Relaxed structures from a DFT study of an adatom of H on free-standing monolayer SnSe (puckered)

They can include metastable forms and reference structures, such as a clean host or a free molecule. Learned potentials proposed many of the starting structures, and made any amorphous part.

A slab (HSe50Sn50, net moment 1 μB), relaxed in HSE06:
101
Lattice="20.9809 0 0 0 22.5508 0 0 0 19" pbc="T T F"
Sn 8.392 9.071 7.544
Sn 8.393 0.04 7.571
Sn 4.226 0.062 7.601
Sn 12.559 0.062 7.601
Sn 0.039 4.623 7.588
Sn 4.197 4.553 7.571
Sn 8.393 4.573 7.557
Sn 12.588 4.553 7.572
Sn 16.745 4.624 7.59
Sn 4.2 9.087 7.563
Sn 12.585 9.087 7.564
Sn 16.787 9.06 7.59
Sn 20.978 9.06 7.589
Sn 4.186 13.569 7.565
Sn 8.392 13.581 7.554
Sn 12.599 13.569 7.566
Sn 16.792 13.577 7.596
Sn 20.974 13.577 7.595
Sn 4.205 18.066 7.583
Sn 8.392 18.067 7.555
Sn 12.58 18.065 7.583
Sn 16.792 18.1 7.636
Sn 20.974 18.1 7.636
Sn 0.073 0.014 7.697
Sn 16.712 0.014 7.694
Se 18.882 2.804 7.747
Se 6.294 7.202 7.74
Se 10.491 7.202 7.741
Se 6.285 11.709 7.742
Se 10.5 11.709 7.743
Se 6.298 16.192 7.744
Se 10.487 16.192 7.744
Se 2.105 2.675 7.806
Se 6.301 2.69 7.764
Se 10.484 2.69 7.765
Se 14.68 2.675 7.807
Se 2.108 7.211 7.779
Se 14.677 7.212 7.78
Se 18.883 7.175 7.795
Se 2.081 11.702 7.77
Se 14.703 11.702 7.772
Se 18.883 11.703 7.79
Se 2.083 16.223 7.792
Se 14.702 16.222 7.793
Se 18.883 16.23 7.82
Se 2.131 20.708 7.809
Se 6.301 20.717 7.77
Se 10.484 20.717 7.77
Se 14.654 20.708 7.808
Se 18.883 20.751 7.885
Se 8.392 0.429 10.235
Sn 18.883 1.738 10.171
Se 0.035 4.951 10.241
Se 4.212 4.953 10.231
Se 8.392 4.963 10.217
Se 12.573 4.953 10.232
Se 16.749 4.952 10.243
Se 4.208 9.464 10.226
Se 8.392 9.454 10.209
Se 12.576 9.464 10.228
Se 4.195 13.946 10.232
Se 8.392 13.949 10.216
Se 12.589 13.946 10.233
Se 4.238 18.432 10.248
Se 8.392 18.438 10.224
Se 12.547 18.432 10.248
Se 4.25 0.44 10.265
Se 12.535 0.44 10.265
Se 0.001 9.44 10.253
Se 16.784 9.44 10.255
Se 0.001 13.954 10.264
Se 16.784 13.954 10.265
Se 0.014 18.47 10.311
Se 16.771 18.47 10.311
Se 0.224 0.334 10.406
Se 16.562 0.334 10.403
Sn 6.327 2.32 10.436
Sn 10.459 2.32 10.436
Sn 2.094 6.822 10.45
Sn 6.301 6.841 10.408
Sn 10.484 6.84 10.409
Sn 2.101 11.315 10.437
Sn 6.301 11.337 10.411
Sn 10.483 11.336 10.411
Sn 14.684 11.315 10.438
Sn 6.293 15.825 10.416
Sn 10.491 15.825 10.416
Sn 6.314 20.319 10.434
Sn 10.471 20.319 10.434
Sn 2.211 2.364 10.481
Sn 14.574 2.362 10.482
Sn 14.69 6.823 10.451
Sn 18.883 6.776 10.464
Sn 18.883 11.306 10.454
Sn 2.108 15.814 10.454
Sn 14.677 15.814 10.454
Sn 18.883 15.814 10.479
Sn 2.139 20.322 10.48
Sn 14.646 20.322 10.479
Sn 18.883 20.288 10.533
H 18.878 2.909 11.456

A slab (HSe50Sn50, charge -1), relaxed in HSE06:
101
Lattice="20.9809 0 0 0 22.5508 0 0 0 19" pbc="T T F"
Se 18.883 2.58 6.922
Sn 16.88 4.436 6.944
Sn 20.886 4.436 6.944
Sn 4.16 0.039 7.033
Sn 12.626 0.039 7.032
Sn 8.393 0.051 7.025
Sn 4.166 4.536 6.995
Sn 12.62 4.536 6.995
Sn 8.393 4.564 6.995
Sn 16.793 9.041 6.957
Sn 20.973 9.041 6.957
Sn 4.176 9.073 6.964
Sn 8.393 9.057 6.969
Sn 12.609 9.073 6.964
Sn 4.197 13.601 6.976
Sn 8.393 13.618 6.975
Sn 12.588 13.601 6.976
Sn 16.789 13.609 6.984
Sn 20.977 13.609 6.983
Sn 0.004 18.146 7.036
Sn 4.181 18.144 7.017
Sn 8.393 18.112 7.011
Sn 12.605 18.144 7.017
Sn 16.781 18.146 7.036
Sn 16.882 0.171 7.064
Sn 20.884 0.171 7.063
Se 2.104 7.206 7.143
Se 14.681 7.206 7.143
Se 18.883 7.169 7.145
Se 2.092 11.73 7.147
Se 6.3 11.733 7.146
Se 10.485 11.733 7.146
Se 14.693 11.73 7.147
Se 2.089 2.633 7.184
Se 14.696 2.633 7.184
Se 6.294 2.694 7.187
Se 10.492 2.694 7.187
Se 6.284 7.192 7.153
Se 10.502 7.192 7.153
Se 18.883 11.734 7.15
Se 6.288 16.243 7.17
Se 10.497 16.243 7.17
Se 2.093 16.251 7.184
Se 14.693 16.251 7.184
Se 18.883 16.26 7.191
Se 2.084 20.749 7.244
Se 6.298 20.729 7.215
Se 10.487 20.729 7.215
Se 14.701 20.749 7.244
Se 18.883 20.758 7.231
Se -0.002 4.91 9.617
Se 4.177 4.937 9.648
Se 12.608 4.937 9.648
Se 16.787 4.91 9.617
Se 4.199 9.474 9.622
Se 8.393 9.454 9.624
Se 12.586 9.474 9.622
Se 16.788 9.454 9.617
Se 20.978 9.454 9.617
Se -0.001 13.976 9.647
Se 4.192 13.967 9.639
Se 8.393 13.976 9.636
Se 12.593 13.967 9.639
Se 16.786 13.976 9.647
Se 0.024 0.345 9.745
Se 16.761 0.345 9.745
Se 4.195 0.451 9.694
Se 8.393 0.451 9.682
Se 12.59 0.451 9.694
Se 8.393 4.971 9.653
Se 0.002 18.479 9.703
Se 4.21 18.463 9.681
Se 8.393 18.465 9.682
Se 12.575 18.463 9.681
Se 16.784 18.479 9.703
Sn 18.883 6.739 9.816
Sn 2.028 6.783 9.807
Sn 6.271 6.824 9.816
Sn 10.515 6.823 9.816
Sn 14.757 6.783 9.807
Sn 2.091 11.328 9.807
Sn 6.293 11.338 9.805
Sn 10.492 11.339 9.805
Sn 14.694 11.328 9.807
Sn 18.883 11.319 9.807
Sn 2.098 15.849 9.84
Sn 6.289 15.849 9.827
Sn 10.496 15.849 9.827
Sn 14.687 15.849 9.84
Sn 18.883 15.854 9.845
Sn 2.063 2.309 9.853
Sn 6.286 2.323 9.851
Sn 10.5 2.323 9.851
Sn 14.723 2.308 9.853
Sn 6.293 20.34 9.871
Sn 10.492 20.34 9.871
Sn 2.093 20.355 9.901
Sn 14.693 20.355 9.901
Sn 18.883 20.385 9.904
Sn 18.883 1.881 10.652
H 18.883 0.763 12.078

A slab (HSe50Sn50, charge +1), relaxed in rev-vdW-DF2:
101
Lattice="21.3365 0 0 0 21.9672 0 0 0 19" pbc="T T F"
Sn 0.035 0.05 7.496
Sn 17.035 0.05 7.497
Sn 4.285 0.124 7.535
Sn 8.536 0.097 7.515
Sn 12.787 0.125 7.536
Sn 4.29 4.499 7.5
Sn 8.535 4.492 7.507
Sn 12.779 4.5 7.501
Sn 0.085 4.587 7.495
Sn 16.986 4.59 7.497
Sn -0.001 8.902 7.503
Sn 4.281 8.895 7.496
Sn 8.534 8.884 7.514
Sn 12.786 8.896 7.497
Sn 17.072 8.904 7.504
Sn 0.005 13.267 7.506
Sn 4.272 13.273 7.516
Sn 8.534 13.268 7.5
Sn 12.798 13.273 7.517
Sn 17.065 13.267 7.506
Sn 0.008 17.637 7.511
Sn 17.062 17.637 7.511
Sn 4.287 17.654 7.515
Sn 8.536 17.698 7.54
Sn 12.783 17.655 7.515
Se 2.133 2.566 7.633
Se 6.406 2.553 7.645
Se 10.664 2.553 7.644
Se 14.937 2.569 7.633
Se 6.396 6.943 7.629
Se 10.672 6.944 7.629
Se 2.145 6.96 7.647
Se 14.924 6.961 7.644
Se 19.204 6.97 7.621
Se 2.143 11.346 7.638
Se 6.421 11.337 7.641
Se 10.649 11.337 7.64
Se 14.927 11.345 7.638
Se 19.203 11.333 7.639
Se 2.151 15.719 7.647
Se 14.918 15.719 7.647
Se 19.203 2.648 7.684
Se 19.203 15.726 7.651
Se 6.402 15.753 7.661
Se 10.67 15.753 7.662
Se 2.124 20.143 7.671
Se 6.393 20.136 7.659
Se 10.679 20.137 7.66
Se 14.947 20.143 7.675
Se 19.203 20.119 7.664
Sn 19.204 1.888 10.123
Se 4.258 0.394 10.246
Se 8.536 0.353 10.232
Se 12.813 0.396 10.247
Se 4.261 4.742 10.223
Se 12.806 4.743 10.224
Se 0.036 4.788 10.187
Se 8.534 4.768 10.222
Se 17.033 4.79 10.189
Se 0.003 9.142 10.221
Se 8.535 9.119 10.235
Se 17.066 9.14 10.223
Se 4.282 9.154 10.208
Se 12.787 9.154 10.209
Se 0.005 13.519 10.224
Se 4.289 13.525 10.235
Se 8.535 13.542 10.218
Se 12.782 13.525 10.236
Se 17.065 13.52 10.224
Se 0.022 17.898 10.232
Se 4.267 17.936 10.241
Se 12.804 17.935 10.242
Se 17.048 17.896 10.232
Se 17.089 0.374 10.266
Se 21.318 0.37 10.267
Sn 2.21 2.431 10.348
Sn 14.859 2.434 10.348
Sn 6.416 6.704 10.345
Sn 10.65 6.704 10.345
Sn 19.203 6.691 10.332
Se 8.536 17.954 10.256
Sn 6.405 2.299 10.365
Sn 10.666 2.301 10.365
Sn 2.122 6.709 10.372
Sn 14.945 6.712 10.37
Sn 2.137 11.074 10.354
Sn 6.396 11.071 10.359
Sn 10.672 11.072 10.358
Sn 14.933 11.074 10.355
Sn 19.204 11.073 10.356
Sn 2.14 15.442 10.363
Sn 14.93 15.442 10.363
Sn 19.204 15.435 10.367
Sn 6.414 15.457 10.374
Sn 10.656 15.457 10.375
Sn 2.18 19.797 10.376
Sn 14.893 19.795 10.379
Sn 19.203 19.77 10.377
Sn 6.418 19.897 10.375
Sn 10.653 19.897 10.376
H 19.204 2.903 11.505

A slab (HSe50Sn50, net moment 1 μB), relaxed in rev-vdW-DF2:
101
Lattice="21.3365 0 0 0 21.9672 0 0 0 19" pbc="T T F"
Se 19.202 2.519 6.984
Sn 17.138 4.399 7.178
Sn 21.267 4.399 7.176
Sn 21.268 0.152 7.349
Sn 4.256 4.47 7.321
Sn 12.813 4.469 7.321
Sn -0.002 8.871 7.315
Sn 17.07 8.871 7.315
Sn 4.243 0.084 7.36
Sn 8.534 0.078 7.382
Sn 12.826 0.084 7.36
Sn 17.137 0.151 7.35
Se 2.134 2.522 7.426
Se 14.935 2.522 7.427
Sn 8.534 4.479 7.352
Se 2.132 6.938 7.413
Se 14.937 6.938 7.414
Se 19.202 6.938 7.394
Sn 4.253 8.872 7.37
Sn 8.535 8.877 7.367
Sn 12.816 8.872 7.37
Sn 0.001 13.28 7.384
Sn 4.266 13.283 7.397
Sn 8.534 13.282 7.443
Sn 12.803 13.283 7.397
Sn 17.068 13.28 7.384
Sn 0.004 17.673 7.383
Sn 4.258 17.686 7.424
Sn 8.534 17.685 7.418
Sn 12.811 17.686 7.424
Sn 17.065 17.673 7.383
Se 6.399 2.545 7.462
Se 10.67 2.545 7.462
Se 6.398 6.941 7.456
Se 10.671 6.941 7.456
Se 2.14 11.344 7.48
Se 6.408 11.335 7.506
Se 10.661 11.336 7.506
Se 14.929 11.344 7.481
Se 19.203 11.343 7.461
Se 2.142 15.727 7.509
Se 6.396 15.74 7.532
Se 10.673 15.74 7.532
Se 14.927 15.728 7.509
Se 19.203 15.731 7.492
Se 2.104 20.14 7.484
Se 6.401 20.112 7.508
Se 10.667 20.112 7.507
Se 14.964 20.14 7.484
Se 19.203 20.113 7.477
Se 17.169 4.625 9.926
Se 21.237 4.626 9.924
Se 4.241 4.745 10.036
Se 12.828 4.744 10.037
Se 17.073 9.116 10.033
Se 21.332 9.117 10.032
Se 4.251 0.359 10.073
Se 8.534 0.364 10.094
Se 12.817 0.359 10.074
Se 17.142 0.424 10.074
Se 21.263 0.425 10.073
Se 8.534 4.742 10.066
Sn 2.083 6.628 10.108
Sn 14.985 6.627 10.11
Sn 19.203 6.63 10.106
Se 4.233 9.094 10.092
Se 8.534 9.115 10.089
Se 12.835 9.095 10.092
Se 4.265 13.522 10.114
Se 12.804 13.523 10.114
Se 17.074 13.526 10.099
Se 21.331 13.525 10.099
Se 0 17.932 10.095
Se 8.534 17.937 10.133
Se 17.07 17.932 10.096
Se 4.24 17.954 10.139
Se 12.829 17.954 10.139
Sn 2.114 2.311 10.151
Sn 6.391 2.29 10.174
Sn 10.677 2.29 10.175
Sn 14.954 2.31 10.152
Sn 19.202 2.342 10.22
Sn 6.394 6.673 10.165
Sn 10.675 6.673 10.166
Sn 6.382 11.041 10.208
Sn 10.687 11.041 10.209
Sn 19.203 11.05 10.17
Sn 2.114 11.054 10.19
Sn 14.956 11.054 10.191
Se 8.534 13.525 10.159
Sn 2.128 15.46 10.222
Sn 6.397 15.463 10.24
Sn 10.671 15.463 10.24
Sn 14.942 15.46 10.222
Sn 19.203 15.47 10.205
Sn 2.117 19.887 10.193
Sn 6.396 19.877 10.222
Sn 10.673 19.877 10.222
Sn 14.952 19.887 10.193
Sn 19.203 19.877 10.196
H 19.205 2.428 12.016

A slab (HSe50Sn50, charge -1), relaxed in rev-vdW-DF2:
101
Lattice="21.3365 0 0 0 21.9672 0 0 0 19" pbc="T T F"
Sn 8.587 13.239 7.77
Sn 12.747 13.238 7.77
Sn -0.001 13.267 7.817
Sn 4.31 13.261 7.807
Sn 17.024 13.26 7.808
Sn 4.3 17.652 7.837
Sn 8.545 17.68 7.815
Sn 12.79 17.68 7.815
Sn 17.035 17.652 7.837
Sn 8.52 8.795 7.911
Sn 12.815 8.795 7.911
Sn -0.001 8.901 7.921
Sn 4.307 8.87 7.873
Sn 17.028 8.87 7.873
Se 10.667 11.241 7.92
Se 2.15 11.342 7.926
Se 6.445 11.329 7.914
Se 14.89 11.329 7.914
Se 19.184 11.342 7.926
Se 2.148 15.715 7.922
Se 6.429 15.714 7.877
Se 10.667 15.735 7.872
Se 14.906 15.714 7.877
Se 19.187 15.715 7.922
Sn -0.001 17.651 7.883
Sn 4.252 0.087 8.026
Sn 8.52 0.13 7.969
Sn 12.814 0.13 7.969
Sn 17.082 0.087 8.025
Sn 8.491 4.46 8.029
Sn 12.844 4.46 8.029
Se 6.394 20.132 7.996
Se 14.941 20.132 7.996
Se 10.667 20.178 7.983
Sn -0.001 0.031 8.066
Se 10.667 2.538 8.105
Sn -0.001 4.522 8.108
Se 6.368 6.858 8.098
Se 10.667 6.86 8.054
Se 14.966 6.858 8.098
Se 2.169 7.005 8.072
Se 19.165 7.004 8.072
Se 2.144 20.067 8.062
Se 19.19 20.067 8.061
Se 6.337 2.536 8.158
Se 14.998 2.536 8.158
Sn 4.156 4.438 8.152
Sn 17.178 4.438 8.152
Se 2.002 2.53 8.486
Se 19.332 2.53 8.486
Se -0.001 13.531 10.526
Se 4.309 13.532 10.513
Se 8.575 13.526 10.465
Se 12.759 13.526 10.466
Se 17.026 13.532 10.513
Se 4.332 17.818 10.549
Se 17.003 17.818 10.549
Se 8.559 17.882 10.517
Se 12.776 17.883 10.516
Se 8.545 9.135 10.597
Se 12.79 9.135 10.598
Se 4.33 9.239 10.564
Se 17.005 9.239 10.565
Se -0.001 9.266 10.616
Sn 6.46 11.127 10.639
Sn 10.667 11.067 10.647
Sn 14.874 11.127 10.64
Sn 2.175 11.16 10.647
Sn 19.16 11.16 10.647
Sn 2.156 15.454 10.632
Sn 6.456 15.468 10.595
Sn 10.667 15.508 10.598
Sn 14.878 15.468 10.595
Sn 19.179 15.454 10.632
Se -0.001 17.812 10.603
Se 4.322 0.171 10.726
Se 17.013 0.171 10.725
Se 8.523 0.325 10.689
Se 12.811 0.325 10.689
Se 8.523 4.725 10.733
Se 12.811 4.725 10.733
Se -0.001 5.197 10.728
Sn 10.667 19.808 10.681
Sn 6.37 19.878 10.714
Sn 14.964 19.878 10.714
Sn 10.667 2.271 10.806
Se 4.212 4.782 10.827
Se 17.123 4.782 10.827
Sn 6.356 6.657 10.822
Sn 10.667 6.661 10.776
Sn 14.978 6.657 10.822
Sn 2.17 6.895 10.809
Sn 19.164 6.895 10.809
Sn 2.179 19.723 10.762
Sn 19.155 19.723 10.762
Se -0.002 21.892 10.795
Sn 6.338 2.206 10.856
Sn 14.996 2.206 10.856
Sn 1.852 2.104 11.16
Sn 19.481 2.103 11.159
H -0.002 2.728 11.23
